Relaxed structures: P-62m Pd2Si(10-10) on Fm-3m Ca(110)

6 cells of Pd2Si(10-10) on 6 of Ca(110), with [0001] along [1-1-2]; the film is strained by −0.8% and −2.6% in the plane and +2.4% along its normal. The learned potential PET-MAD placed the film on the substrate, for up to three pairs of terminations. DFT then relaxed up to 6 Å on each side of the interface, with the rest of the substrate held and the rest of the film rigid, and the same atoms of each slab alone.

The interface (36 Ca, 108 Pd and 54 Si atoms), relaxed in r2SCAN+rVV10:
198
Lattice="3.928 5.555 0 -15.7119 11.11 0 0 0 40.32" pbc="T T F"
Ca -1.97 2.772 6.851
Ca 1.958 2.772 6.851
Ca -9.826 8.327 6.851
Ca -5.898 8.327 6.851
Ca -1.97 8.327 6.851
Ca -9.826 13.882 6.851
Ca -3.929 5.55 8.743
Ca -0.001 5.55 8.743
Ca -11.785 11.104 8.743
Ca -7.857 11.104 8.743
Ca -3.929 11.104 8.743
Ca -11.785 16.66 8.743
Ca -1.958 2.779 10.677
Ca -9.814 8.334 10.677
Ca -5.886 8.334 10.677
Ca -1.958 8.334 10.677
Ca -13.742 13.889 10.677
Ca -9.814 13.889 10.677
Ca -0.001 5.597 12.54
Ca -3.917 10.993 12.539
Ca -3.914 5.46 12.586
Ca -11.828 11.161 12.633
Ca -7.951 11.158 12.643
Ca -0.005 0.145 12.941
Ca -6.158 8.274 14.219
Ca -9.86 8.22 14.423
Ca 1.864 3.106 15.106
Ca -2.18 8.204 15.127
Ca -9.713 14.033 15.19
Ca -1.774 4.228 15.742
Ca 0.881 6.533 16.065
Ca -4.945 5.717 16.22
Ca -4.804 10.816 16.308
Ca -11.868 11.469 16.284
Ca -8.195 10.49 16.75
Si -11.114 8.78 16.927
Pd -6.42 8.135 17
Ca -15.245 11.343 17.079
Pd -3.926 3.366 17.581
Pd -12.363 14.097 17.586
Pd -2.079 6.799 17.686
Pd -9.145 7.755 17.715
Si -4.213 8.212 17.726
Pd -13.09 9.553 17.978
Si -1.802 2.497 18.186
Pd 0.608 2.981 18.248
Pd -2.553 9.696 18.216
Si -0.405 5.164 18.329
Si -10.379 13.029 18.28
Si -7.26 6.406 18.46
Pd 2.106 5.525 18.633
Pd -7.943 12.648 18.586
Pd -10.208 10.391 18.668
Pd -4.636 6.187 18.948
Pd -12.72 12.033 19.553
Pd -2.367 4.673 19.764
Pd -0.121 7.236 19.763
Pd -7.438 8.423 19.826
Pd -5.657 11.28 19.763
Pd -11.064 15.129 19.893
Si -9.987 8.117 20.041
Si -13.33 14.393 19.963
Si -4.844 4.009 20.056
Si -2.654 7.242 20.061
Si -8.045 10.771 20.101
Si -15.042 11.958 20.122
Pd -4.608 8.636 20.31
Pd -1.312 2.084 20.461
Pd -12.037 9.323 20.516
Pd -9.931 12.368 20.521
Pd 0.411 4.601 20.58
Pd -6.737 5.637 20.603
Si -6.304 7.599 21.936
Pd -9.608 9.87 21.925
Si -11.594 11.255 21.9
Pd -3.567 3.428 21.999
Pd 2.877 5.198 22.033
Pd -1.538 6.268 21.994
Si 0.879 6.601 21.959
Pd -8.736 7.227 22.023
Pd -6.814 9.95 22.022
Si -4.499 10.38 22.032
Pd -13.94 10.941 22.025
Pd -12.095 13.6 21.979
Si -1.244 3.898 22.093
Pd -4.305 6.16 22.058
Pd -2.408 8.882 22.071
Pd -7.585 12.614 22.127
Si -9.731 14.127 22.087
Pd 0.887 2.411 22.175
Pd -1.463 2.014 23.539
Pd 0.501 4.792 23.539
Pd -6.701 5.718 23.539
Pd -4.737 8.495 23.539
Pd -11.938 9.421 23.539
Pd -9.974 12.199 23.539
Si -4.768 4.352 23.917
Si -2.804 7.13 23.917
Si -10.005 8.056 23.917
Si -8.041 10.833 23.917
Si -15.242 11.759 23.917
Si -13.278 14.536 23.917
Pd -2.231 4.642 24.247
Pd -0.267 7.42 24.247
Pd -7.468 8.346 24.247
Pd -5.504 11.123 24.247
Pd -12.705 12.049 24.247
Pd -10.741 14.826 24.247
Pd 0.385 2.792 25.499
Pd 2.349 5.57 25.499
Pd -4.853 6.496 25.499
Pd -2.889 9.273 25.499
Pd -10.09 10.199 25.499
Pd -8.126 12.976 25.499
Si -2.15 2.5 25.829
Si -0.186 5.277 25.829
Si -7.387 6.203 25.829
Si -5.423 8.98 25.829
Si -12.624 9.906 25.829
Si -10.66 12.684 25.829
Pd -4.084 3.869 26.204
Pd -2.12 6.647 26.204
Pd -9.321 7.573 26.204
Pd -7.357 10.35 26.204
Pd -14.558 11.276 26.204
Pd -12.594 14.053 26.204
Pd -0.922 1.629 27.742
Pd -1.741 4.285 27.738
Pd 1.042 4.406 27.742
Pd -6.16 5.332 27.742
Si -3.782 5.737 27.741
Pd 0.223 7.062 27.738
Pd -6.979 7.988 27.738
Pd -4.196 8.109 27.742
Si -1.818 8.515 27.741
Pd -11.397 9.035 27.742
Si -9.019 9.441 27.741
Pd -5.015 10.765 27.738
Pd -12.216 11.691 27.738
Pd -9.433 11.813 27.742
Si -7.055 12.218 27.741
Si -14.256 13.144 27.741
Pd -10.252 14.469 27.738
Si -12.293 15.922 27.741
Pd -4.085 3.864 29.278
Pd -2.121 6.641 29.278
Pd -9.322 7.567 29.278
Pd -7.358 10.345 29.278
Pd -14.56 11.27 29.278
Pd -12.596 14.048 29.278
Si -2.144 2.496 29.63
Si -0.18 5.274 29.63
Si -7.381 6.199 29.63
Si -5.417 8.977 29.63
Si -12.619 9.903 29.63
Si -10.655 12.68 29.63
Pd 0.378 2.792 29.944
Pd 2.342 5.569 29.944
Pd -4.859 6.495 29.944
Pd -2.895 9.272 29.944
Pd -10.096 10.198 29.944
Pd -8.133 12.976 29.944
Pd -2.198 4.611 31.2
Pd -0.234 7.388 31.2
Pd -7.435 8.314 31.2
Pd -5.471 11.091 31.2
Pd -12.672 12.017 31.2
Pd -10.708 14.795 31.2
Si -4.705 4.303 31.582
Si -2.74 7.081 31.582
Si -9.942 8.006 31.582
Si -7.978 10.784 31.582
Si -15.179 11.71 31.582
Si -13.215 14.487 31.582
Pd -1.436 1.991 31.9
Pd 0.528 4.768 31.9
Pd -6.673 5.694 31.9
Pd -4.709 8.472 31.9
Pd -11.91 9.397 31.9
Pd -9.946 12.175 31.9
Pd 0.979 2.366 33.169
Pd 2.943 5.144 33.169
Pd -4.258 6.07 33.169
Pd -2.294 8.847 33.169
Pd -9.496 9.773 33.169
Pd -7.532 12.551 33.169
Si -1.055 3.805 33.419
Si 0.909 6.583 33.419
Si -6.293 7.509 33.419
Si -4.329 10.286 33.419
Si -11.53 11.212 33.419
Si -9.566 13.99 33.419
Pd -3.387 3.371 33.484
Pd -1.423 6.149 33.484
Pd -8.625 7.074 33.484
Pd -6.661 9.852 33.484
Pd -13.862 10.778 33.484
Pd -11.898 13.555 33.484

The strained slab of P-62m Pd2Si(10-10) alone (108 Pd and 54 Si atoms), relaxed in r2SCAN+rVV10:
162
Lattice="3.928 5.555 0 -15.7119 11.11 0 0 0 28.8" pbc="T T F"
Pd -4.248 3.823 6.609
Pd -2.13 6.813 6.608
Pd -9.532 7.467 6.601
Pd -7.33 10.583 6.599
Pd -14.499 11.531 6.597
Pd -12.817 13.913 6.599
Si -2.354 2.403 6.998
Si -0.159 5.503 6.997
Si -7.483 6.294 6.994
Si -5.542 9.043 6.993
Si -12.6 10.128 6.994
Si -10.861 12.59 6.995
Pd -0.001 3.062 7.103
Pd -5.03 6.621 7.135
Pd -3.169 9.466 7.139
Pd -8.502 13.239 7.098
Pd 2.334 5.58 7.18
Pd -10.123 10.221 7.203
Pd -2.171 4.598 8.382
Pd -7.528 8.387 8.448
Pd -10.726 14.815 8.351
Pd -5.447 11.081 8.54
Pd -0.353 7.481 8.617
Pd -12.742 12.074 8.635
Si 0.409 0.589 8.762
Si 2.476 3.511 8.763
Si -4.707 4.474 8.771
Si -2.891 7.046 8.771
Si -10.034 8.06 8.776
Si -8.047 10.87 8.774
Pd -1.491 1.965 9.228
Pd 0.539 4.836 9.227
Pd -6.672 5.745 9.238
Pd -4.755 8.46 9.239
Pd -11.929 9.434 9.234
Pd -9.983 12.185 9.235
Pd 0.893 2.432 10.652
Pd -3.517 3.556 10.719
Si -1.134 3.865 10.688
Pd -1.636 6.216 10.718
Pd -8.8 7.205 10.719
Si -6.44 7.616 10.742
Pd -2.376 8.909 10.685
Pd -9.603 9.852 10.744
Pd -6.838 9.98 10.719
Si -4.433 10.364 10.723
Pd -14.075 10.857 10.719
Pd -7.631 12.626 10.69
Pd -12.039 13.735 10.719
Si -9.672 14.069 10.711
Pd 2.823 5.232 10.787
Pd -4.377 6.158 10.76
Si 0.74 6.706 10.762
Si -11.678 11.32 10.757
Pd -1.468 2.018 12.25
Pd 0.496 4.795 12.25
Pd -6.705 5.721 12.25
Pd -4.741 8.498 12.25
Pd -11.943 9.424 12.25
Pd -9.979 12.202 12.25
Si -4.772 4.355 12.629
Si -2.808 7.133 12.629
Si -10.01 8.059 12.629
Si -8.046 10.836 12.629
Si -15.247 11.762 12.629
Si -13.283 14.54 12.629
Pd -2.235 4.646 12.958
Pd -0.271 7.423 12.958
Pd -7.473 8.349 12.958
Pd -5.508 11.126 12.958
Pd -12.71 12.052 12.958
Pd -10.746 14.83 12.958
Pd 0.38 2.796 14.21
Pd 2.344 5.573 14.21
Pd -4.857 6.499 14.21
Pd -2.893 9.276 14.21
Pd -10.095 10.202 14.21
Pd -8.131 12.98 14.21
Si -2.154 2.503 14.54
Si -0.19 5.28 14.54
Si -7.392 6.206 14.54
Si -5.428 8.984 14.54
Si -12.629 9.909 14.54
Si -10.665 12.687 14.54
Pd -4.088 3.872 14.916
Pd -2.124 6.65 14.916
Pd -9.326 7.576 14.916
Pd -7.362 10.353 14.916
Pd -14.563 11.279 14.916
Pd -12.599 14.057 14.916
Pd -1.746 4.288 16.449
Pd 0.218 7.065 16.449
Pd -6.983 7.991 16.449
Pd -5.019 10.769 16.449
Pd -12.22 11.694 16.449
Pd -10.257 14.472 16.449
Pd -0.927 1.632 16.453
Pd 1.037 4.409 16.453
Pd -6.164 5.335 16.453
Si -3.786 5.741 16.452
Pd -4.2 8.113 16.453
Si -1.822 8.518 16.452
Pd -11.402 9.038 16.453
Si -9.024 9.444 16.452
Pd -9.438 11.816 16.453
Si -7.06 12.222 16.452
Si -14.261 13.147 16.452
Si -12.297 15.925 16.452
Pd -4.09 3.867 17.99
Pd -2.126 6.644 17.99
Pd -9.327 7.57 17.99
Pd -7.363 10.348 17.99
Pd -14.564 11.274 17.99
Pd -12.6 14.051 17.99
Si -2.149 2.499 18.341
Si -0.185 5.277 18.341
Si -7.386 6.203 18.341
Si -5.422 8.98 18.341
Si -12.623 9.906 18.341
Si -10.659 12.684 18.341
Pd 0.374 2.795 18.655
Pd 2.337 5.572 18.655
Pd -4.864 6.498 18.655
Pd -2.9 9.275 18.655
Pd -10.101 10.201 18.655
Pd -8.137 12.979 18.655
Pd -2.202 4.614 19.911
Pd -0.238 7.391 19.911
Pd -7.44 8.317 19.911
Pd -5.476 11.095 19.911
Pd -12.677 12.02 19.911
Pd -10.713 14.798 19.911
Si -4.709 4.306 20.294
Si -2.745 7.084 20.294
Si -9.946 8.01 20.294
Si -7.982 10.787 20.294
Si -15.184 11.713 20.294
Si -13.22 14.49 20.294
Pd -1.44 1.994 20.611
Pd 0.524 4.771 20.611
Pd -6.677 5.697 20.611
Pd -4.713 8.475 20.611
Pd -11.915 9.401 20.611
Pd -9.951 12.178 20.611
Pd 0.974 2.37 21.88
Pd 2.938 5.147 21.88
Pd -4.263 6.073 21.88
Pd -2.299 8.851 21.88
Pd -9.5 9.776 21.88
Pd -7.536 12.554 21.88
Si -1.06 3.809 22.13
Si 0.904 6.586 22.13
Si -6.297 7.512 22.13
Si -4.333 10.29 22.13
Si -11.535 11.215 22.13
Si -9.571 13.993 22.13
Pd -3.392 3.374 22.195
Pd -1.428 6.152 22.195
Pd -8.629 7.078 22.195
Pd -6.665 9.855 22.195
Pd -13.866 10.781 22.195
Pd -11.902 13.559 22.195

The interface (36 Ca, 108 Pd and 54 Si atoms), relaxed in r2SCAN+rVV10:
198
Lattice="3.928 5.555 0 -15.7119 11.11 0 0 0 40.32" pbc="T T F"
Ca -1.97 2.772 6.954
Ca 1.958 2.772 6.954
Ca -9.826 8.327 6.954
Ca -5.898 8.327 6.954
Ca -1.97 8.327 6.954
Ca -9.826 13.882 6.954
Ca -3.929 5.55 8.846
Ca -0.001 5.55 8.846
Ca -11.785 11.104 8.846
Ca -7.857 11.104 8.846
Ca -3.929 11.104 8.846
Ca -11.785 16.66 8.846
Ca -1.958 2.779 10.78
Ca -9.814 8.334 10.78
Ca -5.886 8.334 10.78
Ca -1.958 8.334 10.78
Ca -13.742 13.889 10.78
Ca -9.814 13.889 10.78
Ca -11.743 16.521 12.466
Ca -3.872 5.365 12.56
Ca -7.899 5.727 12.647
Ca -0.075 5.653 12.583
Ca -7.757 10.991 12.551
Ca -11.847 11.375 12.672
Ca -3.901 8.182 15.129
Ca -0.706 1.87 15.248
Ca -10.983 8.889 15.202
Ca 1.582 4.39 15.483
Ca -5.775 5.249 15.611
Ca -9.198 11.742 15.58
Ca -7.396 8.516 15.686
Ca -10.626 15.034 15.744
Ca -0.237 7.663 15.821
Ca -2.277 5.03 16.138
Ca -5.588 11.407 16.221
Ca -12.841 12.338 16.244
Pd -4.808 6.855 17.628
Pd -8.108 13.287 17.631
Pd 0.254 3.129 17.656
Pd 2.265 5.987 17.658
Pd -3.162 9.618 17.712
Pd -10.374 10.555 17.745
Si -2.126 2.707 17.987
Si -0.037 5.55 17.984
Si -7.21 6.528 17.989
Si -5.486 9.083 18.014
Si -12.669 9.981 18.037
Si -10.506 13.011 18.014
Pd -4.176 4.003 18.175
Pd -1.97 7.049 18.202
Pd -9.173 7.987 18.153
Pd -7.49 10.438 18.163
Pd -14.643 11.361 18.221
Pd -12.461 14.464 18.175
Pd -4.931 10.992 19.641
Si -6.897 12.376 19.613
Si -14.128 13.326 19.604
Pd -1.674 4.534 19.675
Si -3.643 5.929 19.655
Pd -12.135 11.912 19.659
Pd -0.798 1.866 19.941
Pd 1.136 4.581 19.915
Si 3.473 5.04 19.934
Pd -6.023 5.56 19.899
Pd 0.319 7.283 19.931
Pd -6.922 8.213 19.921
Si -1.754 8.741 19.897
Si -8.985 9.662 19.91
Pd -9.293 12.041 19.917
Pd -4.125 8.285 19.967
Pd -11.336 9.175 19.972
Pd -10.198 14.691 19.957
Pd -3.945 4.117 21.324
Pd -2.052 6.8 21.333
Pd -9.259 7.7 21.324
Pd -7.213 10.599 21.314
Pd -14.411 11.549 21.325
Pd -12.548 14.172 21.325
Si -2.052 2.744 21.77
Si -0.123 5.463 21.762
Si -7.304 6.401 21.761
Si -5.35 9.201 21.785
Si -12.553 10.131 21.787
Si -10.584 12.88 21.767
Pd 0.504 2.984 22.142
Pd 2.505 5.722 22.133
Pd -2.735 9.449 22.121
Pd -9.939 10.365 22.122
Pd -4.721 6.654 22.155
Pd -7.983 13.123 22.175
Pd -2.158 4.856 23.319
Pd -0.194 7.634 23.319
Pd -7.395 8.559 23.319
Pd -5.431 11.337 23.319
Pd -12.633 12.263 23.319
Pd -10.669 15.04 23.319
Si 0.545 0.86 23.649
Si 2.509 3.638 23.649
Si -4.692 4.563 23.649
Si -2.728 7.341 23.649
Si -9.93 8.267 23.649
Si -7.966 11.044 23.649
Pd -1.389 2.23 24.024
Pd 0.575 5.007 24.024
Pd -6.626 5.933 24.024
Pd -4.662 8.71 24.024
Pd -11.864 9.636 24.024
Pd -9.9 12.414 24.024
Pd 0.953 2.645 25.558
Pd -3.465 3.692 25.562
Si -1.087 4.098 25.561
Pd 2.917 5.423 25.558
Pd -4.284 6.348 25.558
Pd -1.501 6.47 25.562
Si 0.877 6.875 25.561
Pd -8.702 7.395 25.562
Si -6.325 7.801 25.561
Pd -2.32 9.126 25.558
Pd -9.521 10.052 25.558
Pd -6.739 10.173 25.562
Si -4.361 10.579 25.561
Pd -13.94 11.099 25.562
Si -11.562 11.505 25.561
Pd -7.557 12.829 25.558
Pd -11.976 13.876 25.562
Si -9.598 14.282 25.561
Pd -1.387 2.227 27.095
Pd 0.577 5.004 27.095
Pd -6.625 5.93 27.095
Pd -4.661 8.707 27.095
Pd -11.862 9.633 27.095
Pd -9.898 12.411 27.095
Si 0.545 0.861 27.473
Si 2.509 3.639 27.473
Si -4.692 4.564 27.473
Si -2.728 7.342 27.473
Si -9.929 8.268 27.473
Si -7.965 11.045 27.473
Pd -2.155 4.854 27.803
Pd -0.191 7.632 27.803
Pd -7.392 8.558 27.803
Pd -5.428 11.335 27.803
Pd -12.629 12.261 27.803
Pd -10.665 15.039 27.803
Pd 0.51 2.967 28.987
Pd 2.474 5.744 28.987
Pd -4.727 6.67 28.987
Pd -2.763 9.448 28.987
Pd -9.964 10.373 28.987
Pd -8 13.151 28.987
Si -2.076 2.722 29.346
Si -0.112 5.499 29.346
Si -7.314 6.425 29.346
Si -5.35 9.203 29.346
Si -12.551 10.129 29.346
Si -10.587 12.906 29.346
Pd -3.992 4.069 29.766
Pd -2.028 6.847 29.766
Pd -9.23 7.773 29.766
Pd -7.266 10.55 29.766
Pd -14.467 11.476 29.766
Pd -12.503 14.254 29.766
Pd -0.829 1.831 31.169
Pd 1.135 4.609 31.169
Pd -6.066 5.534 31.169
Pd -4.102 8.312 31.169
Pd -11.304 9.238 31.169
Pd -9.34 12.015 31.169
Pd -1.691 4.524 31.344
Pd 0.273 7.302 31.344
Pd -6.929 8.228 31.344
Pd -4.965 11.005 31.344
Pd -12.166 11.931 31.344
Pd -10.202 14.709 31.344
Si 1.54 2.24 31.351
Si 3.504 5.018 31.351
Si -3.698 5.944 31.351
Si -1.734 8.721 31.351
Si -8.935 9.647 31.351
Si -6.971 12.425 31.351
Pd -4.065 4.121 32.884
Pd -2.101 6.899 32.884
Pd -9.303 7.825 32.884
Pd -7.339 10.602 32.884
Pd -14.54 11.528 32.884
Pd -12.576 14.305 32.884
Si -2.117 2.741 33.079
Si -0.153 5.519 33.079
Si -7.354 6.445 33.079
Si -5.39 9.222 33.079
Si -12.591 10.148 33.079
Si -10.627 12.926 33.079
Pd 0.204 3.183 33.36
Pd 2.168 5.96 33.36
Pd -5.033 6.886 33.36
Pd -3.069 9.664 33.36
Pd -10.271 10.589 33.36
Pd -8.307 13.367 33.36

The strained slab of P-62m Pd2Si(10-10) alone (108 Pd and 54 Si atoms), relaxed in r2SCAN+rVV10:
162
Lattice="3.928 5.555 0 -15.7119 11.11 0 0 0 28.8" pbc="T T F"
Pd 0.122 3.245 6.645
Pd 2.15 5.977 6.646
Pd -5.023 6.883 6.627
Pd -8.294 13.362 6.625
Pd -3.164 9.735 6.662
Pd -10.362 10.658 6.66
Si -2.206 2.723 6.91
Si -0.162 5.614 6.91
Si -7.348 6.549 6.912
Si -5.484 9.187 6.912
Si -12.681 10.111 6.912
Si -10.619 13.027 6.912
Pd -4.148 4.088 7.107
Pd -2.096 6.99 7.107
Pd -9.285 7.925 7.107
Pd -7.426 10.553 7.107
Pd -14.62 11.48 7.108
Pd -12.556 14.399 7.108
Si 1.489 2.278 8.531
Pd -1.722 4.549 8.512
Pd -4.995 11.03 8.497
Pd -12.195 11.954 8.494
Si -3.733 5.971 8.574
Si -7.005 12.45 8.561
Si 3.462 5.049 8.704
Pd 0.25 7.321 8.733
Si -1.791 8.764 8.676
Si -8.99 9.688 8.688
Pd -0.876 1.869 8.828
Pd 1.087 4.644 8.828
Pd -6.112 5.579 8.83
Pd -6.954 8.248 8.758
Pd -4.157 8.344 8.83
Pd -11.356 9.269 8.829
Pd -9.384 12.058 8.829
Pd -10.226 14.729 8.768
Pd -3.979 4.116 10.192
Pd -2.066 6.821 10.192
Pd -9.277 7.738 10.193
Pd -7.247 10.608 10.193
Pd -14.44 11.549 10.19
Pd -12.561 14.206 10.19
Si -2.092 2.745 10.659
Si -0.145 5.499 10.659
Si -7.346 6.426 10.661
Si -5.367 9.225 10.661
Si -12.567 10.155 10.66
Si -10.623 12.904 10.66
Pd 0.483 2.99 10.996
Pd 2.523 5.714 11.014
Pd -4.725 6.672 11.01
Pd -2.738 9.434 11.002
Pd -9.935 10.356 11.003
Pd -8.008 13.16 11.008
Pd -2.174 4.869 12.188
Pd -0.21 7.646 12.188
Pd -7.411 8.572 12.188
Pd -5.447 11.349 12.188
Pd -12.648 12.275 12.188
Pd -10.684 15.053 12.188
Si 0.529 0.873 12.517
Si 2.493 3.65 12.517
Si -4.708 4.576 12.517
Si -2.744 7.353 12.517
Si -9.945 8.279 12.517
Si -7.981 11.057 12.517
Pd -1.405 2.242 12.893
Pd 0.559 5.02 12.893
Pd -6.642 5.946 12.893
Pd -4.678 8.723 12.893
Pd -11.879 9.649 12.893
Pd -9.915 12.426 12.893
Pd 0.938 2.658 14.426
Pd -3.481 3.705 14.43
Si -1.103 4.11 14.429
Pd 2.901 5.435 14.426
Pd -4.3 6.361 14.426
Pd -1.517 6.482 14.43
Si 0.861 6.888 14.429
Pd -8.718 7.408 14.43
Si -6.34 7.814 14.429
Pd -2.336 9.138 14.426
Pd -9.537 10.064 14.426
Pd -6.754 10.185 14.43
Si -4.376 10.591 14.429
Pd -13.956 11.111 14.43
Si -11.578 11.517 14.429
Pd -7.573 12.842 14.426
Pd -11.991 13.889 14.43
Si -9.614 14.294 14.429
Pd -1.403 2.239 15.963
Pd 0.561 5.016 15.963
Pd -6.64 5.942 15.963
Pd -4.676 8.72 15.963
Pd -11.878 9.646 15.963
Pd -9.914 12.423 15.963
Si 0.53 0.874 16.342
Si 2.494 3.651 16.342
Si -4.708 4.577 16.342
Si -2.744 7.354 16.342
Si -9.945 8.28 16.342
Si -7.981 11.058 16.342
Pd -2.17 4.867 16.671
Pd -0.206 7.644 16.671
Pd -7.408 8.57 16.671
Pd -5.444 11.348 16.671
Pd -12.645 12.274 16.671
Pd -10.681 15.051 16.671
Pd 0.495 2.979 17.855
Pd 2.459 5.757 17.855
Pd -4.743 6.683 17.855
Pd -2.779 9.46 17.855
Pd -9.98 10.386 17.855
Pd -8.016 13.164 17.855
Si -2.092 2.734 18.214
Si -0.128 5.512 18.214
Si -7.329 6.438 18.214
Si -5.365 9.215 18.214
Si -12.567 10.141 18.214
Si -10.603 12.918 18.214
Pd -4.008 4.082 18.635
Pd -2.044 6.859 18.635
Pd -9.245 7.785 18.635
Pd -7.281 10.563 18.635
Pd -14.483 11.489 18.635
Pd -12.519 14.266 18.635
Pd -0.845 1.844 20.037
Pd 1.119 4.621 20.037
Pd -6.082 5.547 20.037
Pd -4.118 8.324 20.037
Pd -11.319 9.25 20.037
Pd -9.355 12.028 20.037
Si 1.524 2.253 20.22
Pd -1.707 4.537 20.213
Si 3.488 5.03 20.22
Si -3.713 5.956 20.22
Pd 0.257 7.315 20.213
Pd -6.944 8.24 20.213
Si -1.749 8.734 20.22
Si -8.951 9.66 20.22
Pd -4.98 11.018 20.213
Pd -12.182 11.944 20.213
Si -6.987 12.437 20.22
Pd -10.218 14.721 20.213
Pd -4.081 4.134 21.753
Pd -2.117 6.911 21.753
Pd -9.318 7.837 21.753
Pd -7.354 10.615 21.753
Pd -14.556 11.54 21.753
Pd -12.592 14.318 21.753
Si -2.132 2.754 21.948
Si -0.168 5.531 21.948
Si -7.37 6.457 21.948
Si -5.406 9.235 21.948
Si -12.607 10.161 21.948
Si -10.643 12.938 21.948
Pd 0.188 3.195 22.228
Pd 2.152 5.973 22.228
Pd -5.049 6.898 22.228
Pd -3.085 9.676 22.228
Pd -10.286 10.602 22.228
Pd -8.322 13.379 22.228
